Relaxed structures from a DFT study of N on O's site in a stack of monoclinic HfO2(010) between TiN(001) electrodes

They can include metastable forms and reference structures, such as a clean host or a free molecule. Learned potentials proposed many of the starting structures, and made any amorphous part.

A periodic cell (Hf56N60O112Ti60), relaxed in HSE06:
288
Lattice="10.59 0 0 3.6134 10.0883 0 0.1023 0.1834 29.9502" pbc="T T T"
N 10.014 4.46 0.018
Ti 3.859 5.808 0.034
Ti 10.341 6.55 0.021
Ti 8.606 9.07 0.046
N 6.531 9.456 0.047
N 9.363 0.215 0.099
Ti 7.323 0.636 0.08
N 5.254 1.062 0.095
Ti 3.248 1.34 0.064
Ti 9.634 2.333 0.12
Ti 5.674 3.153 0.103
Ti 12.012 4.111 0.11
Ti 7.987 4.88 0.071
N 5.907 5.282 0.062
N 12.367 6.131 0.056
Ti 6.225 7.383 0.073
N 10.662 8.637 0.114
Ti 4.425 9.79 0.104
Ti 12.646 8.223 0.214
N 3.214 1.476 2.101
Ti 1.164 1.896 2.122
N 9.693 2.341 2.139
Ti 7.639 2.761 2.143
N 5.584 3.169 2.123
Ti 3.525 3.606 2.085
N 1.471 4.001 2.131
Ti 10.019 4.451 2.122
N 7.953 4.857 2.124
Ti 5.902 5.278 2.137
N 3.844 5.688 2.115
N 10.32 6.535 2.141
Ti 8.266 6.961 2.15
N 6.22 7.36 2.131
Ti 4.175 7.772 2.093
N 8.566 9.051 2.144
N 4.455 9.885 2.14
Ti 9.371 0.254 2.175
N 7.324 0.648 2.156
Ti 5.258 1.047 2.183
Ti 12.363 6.087 2.166
N 12.681 8.214 2.162
Ti 10.596 8.625 2.201
Ti 6.535 9.454 2.151
N 9.371 0.223 4.247
N 5.263 1.064 4.245
Ti 3.197 1.487 4.22
N 1.153 1.897 4.207
Ti 9.687 2.327 4.214
N 7.632 2.748 4.24
Ti 5.583 3.19 4.186
N 3.526 3.575 4.215
Ti 1.461 4.011 4.204
N 10 4.426 4.246
N 5.892 5.259 4.227
N 8.256 6.946 4.248
N 4.148 7.777 4.23
N 6.51 9.463 4.242
Ti 4.44 9.865 4.237
Ti 7.338 0.659 4.295
Ti 7.951 4.841 4.257
Ti 3.845 5.68 4.258
N 12.371 6.103 4.254
Ti 10.307 6.514 4.307
Ti 6.189 7.348 4.258
Ti 12.688 8.208 4.265
N 10.619 8.637 4.273
Ti 8.569 9.026 4.263
Ti 9.373 0.212 6.343
Ti 5.253 1.077 6.299
N 3.197 1.473 6.322
Ti 1.165 1.912 6.269
N 9.679 2.318 6.312
Ti 7.601 2.746 6.325
Ti 3.514 3.556 6.325
N 1.469 3.986 6.319
N 7.934 4.84 6.345
Ti 5.872 5.245 6.331
N 3.828 5.666 6.326
N 10.309 6.522 6.343
N 6.196 7.345 6.336
Ti 4.144 7.752 6.337
N 12.678 8.203 6.334
N 8.563 9.05 6.348
N 4.454 9.876 6.323
N 7.316 0.643 6.37
N 5.565 3.161 6.368
Ti 10.012 4.424 6.384
Ti 12.361 6.089 6.359
Ti 8.265 6.942 6.357
Ti 10.592 8.624 6.38
Ti 6.522 9.452 6.359
N 1.149 1.892 8.35
Ti 9.716 2.23 8.345
Ti 10.267 6.506 8.343
Ti 7.294 0.778 8.398
N 5.253 1.062 8.427
Ti 3.19 1.493 8.38
N 7.602 2.752 8.431
Ti 1.48 3.882 8.362
Ti 7.836 4.764 8.379
Ti 3.897 5.612 8.354
Ti 6.159 7.319 8.376
N 4.14 7.754 8.412
Ti 12.779 8.277 8.354
Ti 8.527 9.127 8.366
Ti 4.436 9.904 8.354
N 9.378 0.214 8.523
N 3.481 3.538 8.457
N 9.982 4.392 8.512
N 5.876 5.242 8.517
N 12.375 6.11 8.508
N 8.285 6.936 8.523
N 6.489 9.443 8.539
Ti 5.527 3.131 8.572
N 10.588 8.635 8.58
O 9.746 2.258 10.418
O 3.067 1.369 10.478
O 12.031 4.134 10.534
O 7.945 4.99 10.548
O 3.782 5.416 10.485
O 10.362 6.383 10.512
O 6.379 7.291 10.492
O 12.561 8.261 10.487
O 8.497 8.979 10.478
O 7.535 0.611 10.564
O 5.278 3.36 10.578
Hf 9.908 4.181 10.648
Hf 12.567 6.206 10.63
O 4.4 9.808 10.559
Hf 10.587 8.877 10.743
Hf 6.347 9.487 10.72
Hf 9.545 0.363 11.049
Hf 8.338 6.962 10.987
Hf 3.329 3.154 11.273
Hf 5.729 5.265 11.324
O 9.753 7.892 12.421
O 4.826 6.782 12.459
O 9.972 1.325 12.834
O 9.706 4.22 12.767
O 4.318 4.35 12.779
O 12.381 6.246 12.788
O 7.476 6.452 12.805
O 6.583 9.174 12.804
O 12.074 9.259 12.781
O 4.159 1.758 12.892
O 6.843 4.003 12.854
O 1.996 3.397 12.97
Hf 5.94 7.405 13.85
Hf 11.117 7.499 13.8
Hf 10.893 2.924 13.856
Hf 5.457 2.988 13.882
Hf 8.212 4.956 14.095
Hf 2.926 5.117 14.134
Hf 3.863 0.247 14.276
Hf 9.228 0.172 14.399
O 5.657 1.191 14.82
O 9.884 6.202 14.789
O 4.56 6.193 14.985
O 10.845 1.313 15.116
O 6.018 8.899 15.339
O 11.329 8.884 15.315
O 4.19 3.741 15.375
O 9.486 3.756 15.351
O 6.853 3.86 15.381
O 1.537 3.965 15.351
O 7.157 6.394 15.414
O 12.441 6.473 15.425
O 8.576 8.997 15.43
O 3.335 8.953 15.46
O 8.143 1.274 15.645
O 2.875 1.282 15.659
Hf 1.191 0.114 16.436
Hf 6.45 0.121 16.371
Hf 5.576 5.203 16.43
Hf 10.84 5.236 16.373
Hf 7.4 8.019 16.841
Hf 2.887 2.942 16.886
Hf 8.187 2.928 16.862
Hf 12.696 8.001 16.865
O 6.471 1.859 17.509
O 5.692 6.913 17.53
O 10.956 6.929 17.498
O 1.241 1.861 17.584
O 4.327 4.303 17.891
O 9.62 4.31 17.856
O 1.669 4.352 17.947
O 3.537 9.346 17.945
O 8.83 9.346 17.925
O 11.474 9.358 17.947
O 6.977 4.313 17.977
O 6.195 9.354 17.955
O 8.333 6.866 18.241
O 3.849 1.866 18.325
O 9.122 1.862 18.319
O 3.024 6.868 18.261
Hf 5.566 2.915 19.017
Hf 10.844 2.937 18.998
Hf 4.732 7.946 19.018
Hf 10.018 7.957 19.003
Hf 8.258 5.165 19.448
Hf 3.824 0.14 19.453
Hf 9.103 0.148 19.458
Hf 2.966 5.177 19.454
O 5.54 1.201 20.146
O 10.809 1.21 20.111
O 4.677 6.226 20.117
O 9.975 6.234 20.117
O 1.544 3.796 20.462
O 6.842 3.777 20.491
O 9.472 3.783 20.542
O 11.276 8.845 20.48
O 5.981 8.855 20.458
O 4.191 3.796 20.576
O 3.335 8.837 20.554
O 8.639 8.835 20.566
O 2.89 1.186 20.919
O 7.293 6.244 20.861
O 12.631 6.251 20.908
O 8.176 1.182 20.965
Hf 6.449 0.146 21.634
Hf 1.136 0.185 21.592
Hf 5.623 5.162 21.612
Hf 10.909 5.169 21.585
Hf 7.325 7.938 22.005
Hf 12.644 7.967 22.03
Hf 2.908 2.878 22.061
Hf 8.237 2.882 22.119
O 1.176 1.891 22.703
O 5.603 6.902 22.715
O 10.95 6.861 22.748
O 6.488 1.816 22.845
O 9.62 4.35 23.024
O 1.754 4.287 23.108
O 4.328 4.295 23.123
O 6.949 4.268 23.115
O 11.418 9.323 23.122
O 3.457 9.414 23.05
O 6.133 9.355 23.077
O 8.74 9.355 23.108
O 8.271 6.866 23.426
O 3.752 1.847 23.614
O 9.278 1.849 23.565
O 2.972 6.971 23.567
Hf 10.885 3.068 24.234
Hf 9.94 7.911 24.183
Hf 4.706 8.126 24.169
Hf 5.466 2.91 24.293
Hf 3.011 5.237 24.572
Hf 8.161 5.172 24.624
Hf 7.347 10.085 24.642
Hf 12.61 10.131 24.67
O 5.195 1.252 25.546
O 11.871 4.826 25.489
O 9.371 3.804 25.638
O 6.795 3.907 25.627
O 9.604 6.366 25.601
O 4.684 6.582 25.55
O 8.556 8.729 25.61
O 11.141 8.898 25.573
O 5.861 9.073 25.62
O 0.895 1.882 25.679
O 4.147 3.987 25.747
O 3.297 8.889 25.684
O 7.972 1.346 25.811
Hf 9.986 10.144 26.653
Hf 5.998 5.421 26.927
Hf 10.511 4.862 27.066
Hf 4.547 8.132 27.235
Hf 7.881 2.864 27.264
Hf 8.458 7.265 27.259
Hf 1.122 1.825 27.681
O 3.146 1.816 27.849
Hf 3.683 3.741 27.821
O 8.083 5.061 27.756
O 6.398 7.351 27.771
O 9.841 2.806 27.914
O 5.799 3.519 27.92
O 1.605 4.027 27.917
O 4.096 5.914 27.878
O 10.337 6.641 27.964
O 8.885 9.142 28.012
O 4.463 9.978 27.967
O 7.289 1.078 28.094
N 4.23 7.979 29.787
N 1.239 2.047 29.926
N 7.761 2.96 29.922
N 3.641 3.779 29.922
N 8.373 7.138 29.914
